Relaxed structures: amorphous W40Pb36Te24 oxide

A learned potential made each cell by melting and quenching, and DFT then relaxed it at 0 K.

A cell of the glass, with its volume free (O67Pb12Te8W13), relaxed in r2SCAN+rVV10:
100
Lattice="11.7625 0 0 0 11.7625 0 0 0 11.7625" pbc="T T T"
O 4.511 4.098 0.206
O 0.452 10.991 0.217
O 3.243 11.415 0.209
O 1.171 1.472 0.393
O 5.23 1.586 0.378
O 9.595 7.616 0.378
O 7.595 6.132 0.62
W 7.263 8.033 0.644
O 5.466 8.111 0.697
Te 5.222 11.478 0.754
Pb 3.727 6.218 0.919
O 7.245 0.365 1.087
W 8.991 11.571 1.14
O 9.682 1.447 1.172
Te 0.057 8.84 1.184
Pb 11.505 3.034 1.332
Pb 6.484 3.616 1.38
O 7.946 9.556 1.388
O 0.575 7.025 1.503
Te 1.808 11.572 1.476
O 1.809 9.444 1.66
O 1.611 4.708 2.075
O 5.394 5.5 2.488
O 9.622 11.049 2.746
O 7.016 7.619 2.834
O 3.892 0.787 2.883
O 0.586 1.893 3.126
O 10.87 5.168 3.07
W 1.117 6.069 3.092
O 2.71 6.75 3.428
O 7.815 4.909 3.591
O 5.911 2.412 3.743
Pb 7.965 1.159 3.826
O 3.34 3.438 3.829
W 6.534 6.066 3.781
Pb 8.482 9.149 3.828
O 6.734 10.679 3.828
O 0.257 7.987 3.894
O 0.606 10.861 3.856
O 9.759 2.844 4.14
Te 4.868 10.436 4.119
W 4.206 1.967 4.253
W 10.76 4.218 4.659
O 0.779 5.394 4.834
W 0.933 9.4 4.838
Te 0.53 1.283 4.867
O 2.737 9.913 5.146
O 2.366 1.284 5.241
O 5.58 5.398 5.216
O 4.837 0.158 5.261
O 7.36 7.259 5.314
O 5.067 9.073 5.496
O 0.218 3.092 5.61
Pb 3.215 4.87 5.861
O 9.826 5.089 5.855
O 8.083 0.932 6.14
O 4.637 2.626 6.087
Pb 6.802 3.574 6.082
O 1.85 7.893 6.103
O 11.576 9.635 6.159
O 7.774 9.777 6.243
W 3.536 8.568 6.553
Pb 11.446 7.002 6.725
O 4.18 7.028 7.092
W 7.569 7.667 7.085
W 7.585 11.313 7.172
O 9.267 7.964 7.487
Pb 3.596 1.136 7.578
O 2.441 3.367 7.629
O 7.365 6.016 7.795
O 6.027 0.027 7.921
O 3.482 9.573 7.99
O 6.446 8.626 8.081
O 6.724 3.579 8.391
O 1.071 5.633 8.541
O 8.71 11.26 8.523
O 0.368 8.103 8.663
Te 1.151 3.681 8.907
O 11.621 11.086 9.396
O 1.605 1.484 9.484
W 7.089 4.944 9.543
O 4.519 2.3 9.645
Pb 9.99 9.438 9.59
Pb 6.669 1.422 9.931
O 8.81 5.809 9.94
Pb 5.015 8.76 9.904
O 5.69 5.867 9.987
W 0.882 6.996 9.967
O 10.796 1.815 10.429
O 2.295 4.069 10.376
W 0.318 0.651 10.481
O 2.566 7.089 10.465
O 7.39 8.453 10.694
O 11.42 5.884 10.815
O 5.651 11.016 10.763
O 7.351 3.785 10.913
O 0.295 8.49 11.108
Te 3.539 2.652 11.219
O 9.639 10.832 11.434
Te 9.514 5.798 11.737

A cell of the glass, with its volume free (O67Pb12Te8W13), relaxed in r2SCAN+rVV10:
100
Lattice="11.7671 0 0 0 11.7671 0 0 0 11.7671" pbc="T T T"
O 4.506 11.718 0.245
O 1.788 1.549 0.276
O 4.141 4.111 0.296
O 9.093 3.501 0.36
W 3.459 10.237 0.388
O 10.79 10.662 0.72
W 9.466 5.607 0.943
O 8.54 0.615 1.021
O 9.839 7.344 0.96
O 7.703 5.666 1.099
Pb 5.534 6.592 1.086
O 2.051 10.698 1.31
O 1.555 3.907 1.393
Pb 0.592 8.666 1.434
O 4.575 9.224 1.423
W 8.281 2.291 1.484
O 6.528 2.511 1.527
O 11.098 1.633 1.652
O 1.225 6.396 1.825
W 0.979 2.149 1.922
Te 6.733 9.926 1.902
O 10.285 5.059 2.439
Pb 4.511 2.887 2.505
O 6.732 8.129 2.473
O 5.65 4.834 2.879
O 1.87 1.144 3.035
O 8.319 10.133 2.954
W 1.33 5.075 3.06
O 8.855 2.47 3.163
Pb 10.092 11.646 3.156
O 0.476 3.337 3.447
O 1.892 8.802 3.431
O 5.707 10.655 3.392
Pb 9.173 7.982 3.502
O 2.981 4.984 3.608
O 11.15 9.465 3.575
Pb 4.274 8.317 4.118
O 8.059 5.443 4.173
W 6.378 5.009 4.534
O 0.407 5.723 4.469
O 5.909 3.025 4.613
Pb 10.055 4.161 4.566
W 0.859 9.637 4.703
O 5.589 6.484 5.062
O 0.552 11.378 5.056
Te 6.497 10.834 5.239
O 2.847 9.94 5.438
O 9.392 0.382 5.573
O 8.58 8.815 5.632
O 5.044 0.128 5.813
O 10.012 6.456 5.801
O 5.681 9.265 5.763
Pb 1.321 1.641 5.852
O 0.384 8.609 6.044
O 3.935 3.285 6.244
O 6.649 4.449 6.43
Te 5.773 2.761 6.589
Te 8.649 7.333 6.731
Pb 0.448 6.403 6.776
O 3.167 5.981 6.858
Te 3.56 10.637 7.044
O 2.658 0.478 7.253
W 9.517 0.822 7.271
O 11.205 1.429 7.41
O 8.572 2.279 7.533
O 1.616 3.77 7.567
O 7.769 11.357 7.602
W 3.246 4.444 7.659
O 9.863 8.114 8.039
O 2.127 9.609 8.032
O 5.03 3.711 8.339
O 10.591 5.584 8.58
O 7.288 8.823 8.601
O 9.767 11.417 8.888
W 8.044 10.361 9.142
O 3.864 7.805 9.196
O 3.327 4.945 9.491
Te 6.455 6.974 9.51
O 1.092 7.378 9.453
W 2.394 8.636 9.597
Pb 10.126 3.491 9.742
Te 10.213 7.033 9.693
Pb 4.928 0.478 9.821
O 8.331 6.447 9.835
O 3.356 2.399 10.042
Te 1.503 1.706 10.176
O 0.431 9.999 10.232
O 3.241 10.414 10.235
O 0.658 3.375 10.273
O 6.956 11.118 10.274
W 4.783 3.799 10.423
O 5.924 5.3 10.478
O 9.281 9.724 10.451
O 11.252 0.913 10.609
O 5.968 2.494 10.563
W 10.802 10.914 10.747
O 6.265 7.948 11.041
O 10.536 5.376 11.147
Pb 1.607 5.361 11.234
O 2.541 8.511 11.542

A cell of the glass, with its volume free (O67Pb12Te8W13), relaxed in r2SCAN+rVV10:
100
Lattice="11.8061 0 0 0 11.8061 0 0 0 11.8061" pbc="T T T"
O 8.785 11.713 0.085
O 4.066 10.297 0.17
Te 5.339 8.841 0.343
Pb 6.85 3.541 0.354
W 10.759 2.652 0.743
Pb 1.771 9.252 0.739
O 5.254 5.306 0.836
O 3.801 7.711 0.877
O 8.071 5.162 1.562
O 10.678 4.178 1.694
O 10.656 1.264 1.843
O 2.529 5.573 1.794
O 8.072 8.815 1.913
O 11.097 10.033 1.924
W 4.205 6.122 1.978
O 5.557 9.845 2.188
O 8.084 2.705 2.292
O 1.529 11.482 2.278
O 0.27 7.449 2.354
O 7.149 0.031 2.623
Pb 3.819 0.388 2.579
O 4.152 2.758 2.564
O 5.045 7.476 3.048
Te 10.705 8.517 3.007
O 2.864 9.2 3.016
W 8.805 4.615 3.128
W 7.416 9.936 3.106
Pb 0.704 5.3 3.25
Te 8.418 1.242 3.426
Te 0.062 11.362 3.394
O 4.575 5.188 3.585
O 9.919 5.9 3.682
W 4.407 9.143 3.847
O 9.809 3.159 4.01
O 8.908 10.373 3.994
Te 4.32 3.382 4.295
O 7.501 4.791 4.277
O 11.767 9.494 4.298
O 6.556 9.065 4.439
O 4.625 10.867 4.374
O 0.346 2.214 4.546
O 3.38 1.447 4.693
O 7.08 1.874 4.672
O 2.565 3.996 4.889
O 1.327 11.417 5.046
O 1.448 6.329 5.399
O 3.981 8.447 5.478
W 10.855 2.87 5.585
Pb 6.094 6.593 5.682
Te 2.064 1.074 5.994
O 11.491 4.407 6.164
O 9.006 3.12 6.347
O 4.308 5.177 6.378
Pb 1.708 8.688 6.406
W 2.538 5.244 6.459
Pb 10.374 6.487 6.498
Te 7.405 2.174 6.619
O 8.107 0.505 6.8
O 7.95 7.859 6.751
O 11.071 1.601 6.886
Pb 10.238 11.101 6.977
O 3.117 11.671 6.992
Pb 5.066 10.247 7.115
O 6.887 5.201 7.583
O 2.653 6.794 7.613
O 2.026 4.045 7.69
O 5.253 7.683 7.805
O 0.677 10.775 7.96
O 0.084 7.111 8.081
O 9.951 8.977 8.093
O 3.053 9.382 8.281
O 9.735 5.277 8.393
W 8.242 8.575 8.355
O 7.239 10.076 8.458
O 8.104 3.057 8.79
W 8.038 4.888 8.874
W 2.159 11.15 8.908
W 3.933 7.456 8.991
O 1.97 1.151 9.081
O 9.511 0.078 9.22
Pb 10.36 2.282 9.215
O 4.295 11.414 9.309
O 7.98 7.063 9.369
O 4.141 5.843 9.606
W 0.477 6.727 9.783
Pb 2.336 3.355 9.932
O 6.789 0.641 9.994
O 0.667 4.971 9.991
O 2.019 7.562 10.173
O 4.737 8.477 10.294
O 8.66 9.377 10.426
W 8.239 11.175 10.365
O 1.738 10.64 10.53
O 7.618 5.022 10.644
Te 5.127 0.039 10.909
O 11.012 7.285 10.89
O 6.406 10.451 11.24
O 9.379 2.674 11.397
O 0.402 2.554 11.52
Pb 8.705 7.204 11.646

A cell of the glass, with its volume free (O70Pb12Te8W14), relaxed in r2SCAN+rVV10:
104
Lattice="11.8488 0 0 0 11.8488 0 0 0 11.8488" pbc="T T T"
O 5.214 5.373 0.339
O 7.906 4.232 0.487
Pb 6.588 7.461 0.54
O 4.689 8.849 0.613
O 10.242 10.163 0.58
Pb 8.647 0.266 0.782
Te 3.596 4.62 0.772
O 3.119 0.214 0.908
W 2.915 8.733 0.915
O 2.668 6.976 1.1
Pb 0.019 2.387 1.221
O 4.125 2.784 1.222
O 0.715 8.711 1.437
Te 11.842 6.795 1.637
O 10.165 5.281 1.755
W 8.742 4.251 2.032
O 0.154 11.392 2.044
W 11.077 9.8 2.112
O 10.415 7.927 2.249
Pb 5.267 10.944 2.2
O 7.059 9.291 2.304
O 9.23 2.578 2.394
O 2.991 9.708 2.451
O 3.947 4.57 2.82
O 2.16 2.199 2.949
O 9.599 10.241 3.206
O 5.046 1.621 3.311
O 7.561 4.866 3.252
Pb 1.974 11.517 3.438
W 3.726 2.828 3.471
O 0.114 4.557 3.617
O 7.316 11.49 3.793
Te 7.898 9.691 3.936
O 0.322 9.594 3.971
Pb 7.343 1.744 4.57
O 4.699 10.671 4.604
O 8.586 7.017 4.788
O 2.375 5.411 4.928
O 5.855 6.463 5.013
O 0.246 7.126 4.954
W 0.634 5.237 5.126
O 3.556 2.798 5.257
Te 7.471 5.613 5.266
O 2.718 8.16 5.453
W 1.09 8.81 5.484
O 1.771 10.705 5.842
O 5.648 1.191 6.018
O 9.357 10.031 5.988
O 0.656 3.668 6.232
O 10.54 5.23 6.249
W 4.992 11.161 6.272
O 8.674 1.018 6.371
Pb 4.018 6.264 6.398
O 5.431 3.949 6.524
Pb 9.878 7.531 6.708
O 6.621 10.742 6.759
O 11.298 0.024 6.986
W 9.561 11.464 7.01
O 3.666 0.546 7.082
W 4.648 2.493 7.113
O 0.353 8.772 7.092
Te 1.562 0.224 7.187
O 7.861 6.295 7.318
O 4.148 9.869 7.315
O 0.874 5.931 7.451
Te 11.522 4.512 7.745
O 5.836 8.085 7.665
O 3.147 3.048 8.095
O 5.66 2.178 8.546
O 1.592 10.89 8.579
O 5.6 5.556 8.713
W 6.825 6.824 8.734
O 9.099 11.156 8.707
O 8.395 8.436 8.928
W 4.633 8.944 8.942
O 0.8 1.939 9.052
O 10.549 6.042 9.098
O 3.235 7.912 9.136
Pb 0.791 7.538 9.424
Pb 6.671 0.077 9.541
O 8.924 3.932 9.529
W 2.105 2.937 9.76
O 1.427 4.554 9.753
O 10.943 9.468 9.936
O 4.707 10.409 9.914
O 3.207 1.039 10.029
Te 9.883 2.169 10.077
O 5.914 8.022 10.077
O 7.696 6.105 10.213
W 9.183 9.274 10.331
Pb 6.355 3.822 10.383
Te 9.666 5.367 10.647
O 3.878 3.386 10.746
Pb 0.818 11.218 10.677
O 8.163 1.688 10.752
O 7.988 10.518 11.012
O 10.74 3.568 11.156
O 2.191 9.4 11.264
O 9.041 7.956 11.476
O 5.573 0.926 11.586
O 10.57 1.04 11.563
O 1.761 2.406 11.581
W 3.849 1.419 11.676
O 11.664 6.611 11.659

A cell of the glass, with its volume free (O67Pb12Te8W13), relaxed in r2SCAN+rVV10:
100
Lattice="11.9254 0 0 0 11.9254 0 0 0 11.9254" pbc="T T T"
O 4.563 6.417 0.27
O 1.27 3.028 0.422
O 10.61 4.131 0.371
O 7.284 7.28 0.504
Te 11.477 11.883 0.483
Pb 3.581 2.542 0.596
W 11.377 5.654 0.848
O 3.213 9.666 0.918
O 2.893 0.391 1.131
O 10.214 7.001 1.107
Pb 0.913 8.767 1.097
Pb 8.95 8.925 1.258
O 11.144 10.345 1.631
O 5.709 1.157 1.708
O 5.571 3.824 2.117
Te 3.934 5.799 2.158
O 0.25 5.377 2.442
O 2.902 7.336 2.486
O 8.143 2.131 2.702
O 5.562 6.635 2.685
W 6.281 2.358 2.867
Te 2.282 0.363 3.025
Te 3.632 9.252 3.035
O 3.012 2.116 3.117
Pb 0.278 3.14 3.056
O 1.774 9.593 3.088
O 3.779 11.248 3.518
O 10.535 0.783 3.564
O 9.975 8.39 3.637
O 7.776 6.686 3.854
O 10.185 3.503 4.094
O 4.315 5.14 4.121
Te 9.653 6.663 4.227
Te 9.266 1.904 4.323
W 6.189 5.659 4.296
Pb 11.222 10.427 4.306
O 7.756 11.37 4.259
O 5.609 1.847 4.415
O 6.969 4.077 4.374
O 1.862 0.563 5.029
O 3.496 8.584 4.973
O 1.247 3.731 5.171
Pb 3.647 3.057 5.291
O 7.306 9.039 5.794
O 5.975 6.181 5.943
W 7.947 10.702 5.862
O 11.546 5.81 5.968
O 9.708 10.445 6.006
O 9.388 7.043 6.083
W 1.278 0.221 6.727
O 11.616 0.994 6.677
W 0.812 4.565 6.729
W 3.504 9.062 6.732
O 0.749 10.437 6.666
O 8.354 0.639 6.819
O 3.291 10.797 6.871
O 6.32 11.185 6.987
O 2.616 1.749 7.138
O 2.489 4.944 7.289
Pb 7.266 7.442 7.535
O 5.041 8.616 7.482
Te 6.618 1.037 7.62
W 10.718 6.76 7.579
O 0.005 3.37 7.716
O 2.285 8.163 7.696
O 11.008 8.444 7.907
O 0.3 5.954 8.31
Pb 10.127 1.435 8.459
O 7.133 3.612 8.464
O 1.647 0.221 8.627
O 9.453 6.22 8.642
O 8.213 9.514 8.585
O 4.626 0.518 8.671
O 4.445 3.006 8.671
W 3.165 1.552 8.918
O 10.43 11.148 8.996
Pb 0.676 9.872 9.095
Pb 2.604 6.212 9.219
O 7.371 0.55 9.278
Pb 5.81 10.143 9.38
W 5.84 3.861 9.621
O 4.884 5.454 9.641
O 2.168 3.055 9.718
O 6.123 7.803 10.007
W 9.198 10.157 9.965
O 3.148 10.047 10.116
O 11.683 1.496 10.522
O 3.006 0.836 10.67
Te 0.456 3.227 10.678
O 10.077 8.842 10.728
O 5.813 2.629 10.931
O 7.008 5.014 10.858
O 7.721 10.384 11.058
W 6.165 6.577 11.287
O 9.873 11.55 11.502
O 0.681 6.031 11.55
O 0.946 10.843 11.582
W 3.346 11.038 11.588
O 5.1 11.292 11.562
Pb 7.225 0.745 11.671

A cell of the glass, with its volume free (O67Pb12Te8W13), relaxed in r2SCAN+rVV10:
100
Lattice="11.6741 0 0 0 11.6741 0 0 0 11.6741" pbc="T T T"
O 3.799 11.038 0.024
Pb 1.774 0.843 0.096
Pb 6.053 3.845 0.137
O 2.624 4.691 0.232
O 5.416 6.181 0.151
O 8.946 9.719 0.337
Te 8.441 0.861 0.417
Pb 11.289 8.534 0.502
O 6.885 1.654 1.042
W 9.426 5.181 1.147
Te 2.91 6.473 1.079
O 6.268 10.455 1.12
O 0.841 10.588 1.214
O 9.459 6.967 1.3
O 1.141 6.905 1.449
O 11.003 4.491 1.474
O 7.899 4.278 1.551
W 4.573 10.689 1.627
O 3.449 0.74 1.984
Pb 7.512 8.479 2.06
O 4.053 9.063 2.078
O 5.345 3.679 2.297
O 9.648 1.938 2.675
O 3.241 5.615 2.738
O 10.932 9.323 2.899
O 0.517 0.972 2.962
W 0.425 10.783 2.963
Pb 7.252 2.289 3.308
O 8.254 10.467 3.327
O 2.741 2.971 3.389
O 9.437 5.377 3.399
O 4.89 11.314 3.5
Pb 0.204 5.636 3.576
O 6.63 6.54 3.699
Te 4.234 4.047 3.754
Te 3.429 1.018 3.886
O 1.864 10.326 3.868
O 8.97 7.951 4.023
W 10.728 1.86 4.114
O 11.454 3.459 4.22
O 10.623 11.322 4.257
O 4.906 2.165 4.411
W 9.416 9.661 4.414
W 8.07 5.815 4.524
Pb 4.606 7.361 4.473
O 7.435 4.191 4.948
O 2.281 5.786 5.307
O 9.437 1.856 5.375
O 5.799 9.139 5.39
O 11.14 9.156 5.608
O 0.44 1.29 5.673
Te 6.019 10.981 5.752
Pb 2.793 9.544 5.999
O 8.601 9.864 5.991
O 11.465 6.401 6.06
O 8.46 6.495 6.099
O 4.196 11.409 6.114
O 5.306 6.285 6.413
Te 11.366 0.025 6.868
O 4.05 3.831 6.866
W 1.48 5.871 6.866
Pb 7.799 2.615 7.015
Te 10.876 8.053 7.113
O 1.429 10.957 7.123
O 1.2 4.161 7.332
Pb 2.28 2.112 7.414
O 1.115 7.913 7.44
Pb 7.186 8.184 7.395
O 6.313 10.679 7.584
O 9.331 4.061 7.832
W 4.862 5.131 7.765
O 2.948 6.216 7.902
O 6.398 4.355 8.159
O 0.082 1.28 8.315
O 3.19 9.412 8.37
O 11.33 9.66 8.434
O 9.138 1.274 8.496
O 11.342 6.035 8.719
O 8.668 6.518 8.86
O 5.487 6.778 8.994
W 9.805 5.22 9.111
W 1.45 9.523 9.052
O 8.726 9.333 9.213
Pb 4.617 11.077 9.159
W 10.394 1.817 9.645
O 4.075 4.609 9.57
O 10.998 3.513 9.83
O 2.264 2.651 9.864
O 1.631 11.032 9.945
Te 2.237 4.501 10.006
O 5.965 9.425 9.955
O 1.253 8.301 10.293
W 5.449 7.53 10.615
W 7.797 9.714 10.616
O 7.557 11.596 10.611
O 10.915 0.627 10.849
O 3.86 8.153 10.935
O 8.894 2.297 10.96
O 9.32 5.087 10.977
O 7.207 7.986 11.344
